Relaxed crystal structures

GeP (I4mm), relaxed in r2SCAN+D4:
{"group": "I4mm", "cell": {"a": 3.524, "c": 5.677}, "sites": [["Ge", "2a", 0, 0, 0], ["P", "2a", 0, 0, 0.4182]]}

GeP (Fm-3m), relaxed in r2SCAN+D4:
{"group": "Fm-3m", "cell": {"a": 5.126}, "sites": [["Ge", "4a", 0, 0, 0], ["P", "4b", 0.5, 0.5, 0.5]]}

GeP (Fm-3m), relaxed in r2SCAN+rVV10:
{"group": "Fm-3m", "cell": {"a": 5.133}, "sites": [["Ge", "4a", 0, 0, 0], ["P", "4b", 0.5, 0.5, 0.5]]}

GeP (R3m), relaxed in r2SCAN+D4:
{"group": "R3m", "cell": {"a": 7.51, "c": 17.475}, "sites": [["Ge", "3a", 0, 0, 0.104], ["Ge", "9b", 0.8337, 0.1663, 0.1762], ["Ge", "9b", 0.8344, 0.1656, 0.6821], ["P", "3a", 0, 0, 0.6231], ["P", "9b", 0.1536, 0.8464, 0.9782], ["P", "9b", 0.1522, 0.8478, 0.481]]}

GeP (F-43m), relaxed in r2SCAN+rVV10:
{"group": "F-43m", "cell": {"a": 5.607}, "sites": [["Ge", "4a", 0, 0, 0], ["P", "4c", 0.25, 0.25, 0.25]]}

GeP (P3m1), relaxed in r2SCAN+D4:
{"group": "P3m1", "cell": {"a": 3.62, "c": 11.707}, "sites": [["P", "1a", 0, 0, 0], ["Ge", "1b", "1/3", "2/3", 0.0885], ["P", "1b", "1/3", "2/3", 0.3551], ["Ge", "1c", "2/3", "1/3", 0.4458], ["Ge", "1c", "2/3", "1/3", 0.6573], ["P", "1b", "1/3", "2/3", 0.7465]]}

GeP (P4/mmm), relaxed in r2SCAN+rVV10:
{"group": "P4/mmm", "cell": {"a": 3.586, "c": 5.508}, "sites": [["Ge", "2g", 0, 0, 0.2314], ["P", "2h", 0.5, 0.5, 0.3024]]}

GeP (I4mm), relaxed in r2SCAN+D4:
{"group": "I4mm", "cell": {"a": 3.541, "c": 16.925}, "sites": [["Ge", "2a", 0, 0, 0], ["Ge", "2a", 0, 0, 0.148], ["Ge", "2a", 0, 0, 0.3294], ["P", "2a", 0, 0, 0.4698], ["P", "2a", 0, 0, 0.6759], ["P", "2a", 0, 0, 0.805]]}

GeP (Cmmm), relaxed in r2SCAN+D4:
{"group": "Cmmm", "cell": {"a": 3.434, "b": 11.898, "c": 3.507}, "sites": [["Ge", "4i", 0, 0.3477, 0], ["P", "4j", 0, 0.0911, 0.5]]}

GeP (I4mm), relaxed in r2SCAN+D4:
{"group": "I4mm", "cell": {"a": 3.532, "c": 28.464}, "sites": [["Ge", "2a", 0, 0, 0], ["Ge", "2a", 0, 0, 0.0882], ["Ge", "2a", 0, 0, 0.2001], ["Ge", "2a", 0, 0, 0.2885], ["Ge", "2a", 0, 0, 0.3994], ["P", "2a", 0, 0, 0.4826], ["P", "2a", 0, 0, 0.6057], ["P", "2a", 0, 0, 0.683], ["P", "2a", 0, 0, 0.8061], ["P", "2a", 0, 0, 0.8835]]}

GeP (I4mm), relaxed in r2SCAN+rVV10:
{"group": "I4mm", "cell": {"a": 3.546, "c": 16.935}, "sites": [["Ge", "2a", 0, 0, 0], ["Ge", "2a", 0, 0, 0.1481], ["Ge", "2a", 0, 0, 0.3294], ["P", "2a", 0, 0, 0.4699], ["P", "2a", 0, 0, 0.6759], ["P", "2a", 0, 0, 0.8051]]}

GeP (P4/mmm), relaxed in r2SCAN+D4:
{"group": "P4/mmm", "cell": {"a": 3.532, "c": 11.366}, "sites": [["Ge", "2g", 0, 0, 0.1103], ["P", "2h", 0.5, 0.5, 0.1553], ["Ge", "2h", 0.5, 0.5, 0.3629], ["P", "2g", 0, 0, 0.403]]}

GeP (P4/mmm), relaxed in r2SCAN+D4:
{"group": "P4/mmm", "cell": {"a": 3.531, "c": 22.739}, "sites": [["P", "2g", 0, 0, 0.0482], ["Ge", "2h", 0.5, 0.5, 0.0701], ["Ge", "2h", 0.5, 0.5, 0.1804], ["P", "2g", 0, 0, 0.2028], ["Ge", "2g", 0, 0, 0.3069], ["P", "2h", 0.5, 0.5, 0.3266], ["P", "2h", 0.5, 0.5, 0.4234], ["Ge", "2g", 0, 0, 0.445]]}
